Relaxed surfaces of SeSMg2 (R-3m)

Miller indices refer to the conventional cell with roughly a = 3.8 Å, c = 18.5 Å. A slab's termination, or an adsorbate's site, needn't be the most stable one. Unless it was free, the lattice is the bulk crystal's, which may come from another functional.

A (10-14) slab (12 Mg, 6 S and 6 Se atoms), relaxed in r2SCAN:
24
Lattice="3.7754 0 0 0 7.5515 0 0 0 27.7359" pbc="T T F"
Se 1.888 1.878 7.021
S 1.888 5.682 7.199
Mg 0 3.833 7.313
Mg 0 7.503 7.354
Mg 1.888 1.837 9.792
Mg 1.888 5.715 9.794
S 0 0.017 9.884
Se 0 3.759 9.901
Mg 0 0.06 12.522
S 1.888 1.888 12.527
Se 1.888 5.669 12.512
Mg 0 3.723 12.604
Mg 1.888 1.941 15.132
S 0 3.775 15.208
Mg 1.888 5.604 15.214
Se 0 7.546 15.224
Se 1.888 1.905 17.835
Mg 0 3.827 17.944
S 1.888 5.647 17.852
Mg 0 7.5 17.942
Mg 1.888 1.831 20.423
Mg 1.888 5.712 20.382
S 0 7.534 20.537
Se 0 3.786 20.715
